Relaxed structures: Fm-3m SrF2(111) on R-3m Bi2Se3(0001)

1 cell of SrF2(111) on 1 of Bi2Se3(0001), with [01-1] along [1-210]; the film is strained by +1.6% and +1.6% in the plane and −1.4% along its normal. The learned potential PET-MAD placed the film on the substrate, for up to three pairs of terminations. DFT then relaxed up to 6 Å on each side of the interface, with the rest of the substrate held and the rest of the film rigid, and the same atoms of each slab alone.

The interface (6 Bi, 12 F, 9 Se and 6 Sr atoms), relaxed in r2SCAN+rVV10:
33
Lattice="4.1476 0 0 -2.0738 3.5919 0 0 0 60.48" pbc="T T F"
Se 0.008 0.007 6.733
Bi 2.08 1.204 8.272
Se 0.005 2.398 10.208
Bi 0 0 12.127
Se 2.074 1.197 13.686
Se 0 2.395 16.433
Bi 0 0 17.991
Se 2.074 1.197 19.927
Bi 0 2.395 21.862
Se 0 0 23.421
Se 2.074 1.197 26.168
Bi 0 2.395 27.726
Se 2.072 3.591 29.662
Bi 2.071 1.196 31.596
Se -0.002 2.393 33.12
F 2.076 1.196 35.752
Sr 0.002 2.393 36.535
F -2.071 3.59 37.347
F 0.002 2.393 38.999
Sr -2.071 3.59 39.804
F 2.076 1.195 40.61
F -2.071 3.59 42.288
Sr 2.076 1.195 43.093
F 0.002 2.393 43.899
F 2.076 1.195 45.577
Sr 0.002 2.393 46.382
F -2.071 3.59 47.187
F 0.002 2.393 48.866
Sr 2.074 3.586 49.674
F 2.075 1.197 50.486
F 0.004 0 52.136
Sr 2.078 1.194 52.944
F 0.002 2.396 53.723

The strained slab of Fm-3m SrF2(111) alone (12 F and 6 Sr atoms), relaxed in r2SCAN+rVV10:
18
Lattice="4.1476 0 0 -2.0738 3.5919 0 0 0 32" pbc="T T F"
F 2.079 1.196 7.012
Sr 0.004 2.391 7.791
F -2.069 3.587 8.602
F 0.005 2.393 10.25
Sr -2.07 3.589 11.066
F 2.078 1.194 11.875
F -2.07 3.588 13.553
Sr 2.078 1.194 14.358
F 0.004 2.391 15.163
F 2.078 1.194 16.841
Sr 0.004 2.391 17.647
F -2.07 3.589 18.452
F 0.004 2.391 20.13
Sr 2.075 3.585 20.939
F 2.077 1.195 21.75
F -2.068 3.59 23.401
Sr 2.079 1.193 24.209
F 0.004 2.395 24.988
